Relaxed structures: Fm-3m MgO(100) on P21/c As2Se3(010)

6 cells of MgO(100) on 1 of As2Se3(010), with [001] along [100]; the film is strained by +2.9% and −3.5% in the plane and +0.5% along its normal. The learned potential PET-MAD placed the film on the substrate, for up to three pairs of terminations. DFT then relaxed up to 6 Å on each side of the interface, with the rest of the substrate held and the rest of the film rigid, and the same atoms of each slab alone.

The strained slab of Fm-3m MgO(100) alone (54 Mg and 54 O atoms), relaxed in r2SCAN+rVV10:
108
Lattice="4.3063 0 0 -0.1093 12.1222 0 0 0 30.24" pbc="T T F"
O 0.927 1.569 6.674
Mg 3.081 1.569 6.714
Mg 0.909 3.589 6.714
O 3.062 3.589 6.674
O 0.891 5.61 6.674
Mg 3.044 5.61 6.714
Mg 0.873 7.63 6.714
O 3.026 7.63 6.674
O 0.855 9.65 6.674
Mg 3.008 9.65 6.714
Mg 0.837 11.671 6.714
O 2.99 11.671 6.674
Mg 0.927 1.569 8.8
O 3.081 1.569 8.807
O 0.909 3.589 8.807
Mg 3.062 3.589 8.8
Mg 0.891 5.61 8.8
O 3.044 5.61 8.807
O 0.873 7.63 8.807
Mg 3.026 7.63 8.8
Mg 0.855 9.65 8.8
O 3.008 9.65 8.807
O 0.836 11.671 8.807
Mg 2.99 11.671 8.8
O 0.928 1.569 10.91
Mg 3.081 1.569 10.911
Mg 0.909 3.589 10.911
O 3.062 3.589 10.91
O 0.891 5.61 10.91
Mg 3.044 5.61 10.911
Mg 0.873 7.63 10.911
O 3.026 7.63 10.91
O 0.855 9.65 10.91
Mg 3.008 9.65 10.911
Mg 0.836 11.671 10.911
O 2.99 11.671 10.91
Mg 0.928 1.569 13.017
O 3.081 1.569 13.017
O 0.909 3.59 13.017
Mg 3.063 3.59 13.017
Mg 0.891 5.61 13.017
O 3.044 5.61 13.017
O 0.873 7.63 13.017
Mg 3.026 7.63 13.017
Mg 0.855 9.651 13.017
O 3.008 9.651 13.017
O 0.837 11.671 13.017
Mg 2.99 11.671 13.017
O 0.928 1.569 15.12
Mg 3.081 1.569 15.12
Mg 0.909 3.59 15.12
O 3.063 3.59 15.12
O 0.891 5.61 15.12
Mg 3.044 5.61 15.12
Mg 0.873 7.63 15.12
O 3.026 7.63 15.12
O 0.855 9.651 15.12
Mg 3.008 9.651 15.12
Mg 0.837 11.671 15.12
O 2.99 11.671 15.12
Mg 0.928 1.569 17.223
O 3.081 1.569 17.223
O 0.909 3.59 17.223
Mg 3.063 3.59 17.223
Mg 0.891 5.61 17.223
O 3.044 5.61 17.223
O 0.873 7.63 17.223
Mg 3.026 7.63 17.223
Mg 0.855 9.651 17.223
O 3.008 9.651 17.223
O 0.837 11.671 17.223
Mg 2.99 11.671 17.223
O 0.926 1.568 19.311
Mg 3.077 1.567 19.328
Mg 0.906 3.588 19.328
O 3.061 3.588 19.311
O 0.89 5.608 19.311
Mg 3.041 5.608 19.328
Mg 0.87 7.629 19.328
O 3.025 7.629 19.311
O 0.854 9.649 19.311
Mg 3.005 9.649 19.328
Mg 0.833 11.669 19.328
O 2.989 11.669 19.311
Mg 0.929 1.566 21.427
O 3.078 1.567 21.408
O 0.907 3.587 21.408
Mg 3.064 3.586 21.427
Mg 0.892 5.607 21.427
O 3.042 5.607 21.408
O 0.87 7.628 21.408
Mg 3.027 7.627 21.427
Mg 0.856 9.647 21.427
O 3.005 9.648 21.408
O 0.834 11.668 21.408
Mg 2.991 11.668 21.427
O 0.927 1.566 23.535
Mg 3.081 1.566 23.519
Mg 0.909 3.586 23.519
O 3.062 3.587 23.535
O 0.89 5.607 23.535
Mg 3.044 5.606 23.519
Mg 0.873 7.627 23.519
O 3.025 7.627 23.535
O 0.854 9.648 23.535
Mg 3.008 9.647 23.519
Mg 0.836 11.667 23.519
O 2.989 11.668 23.535
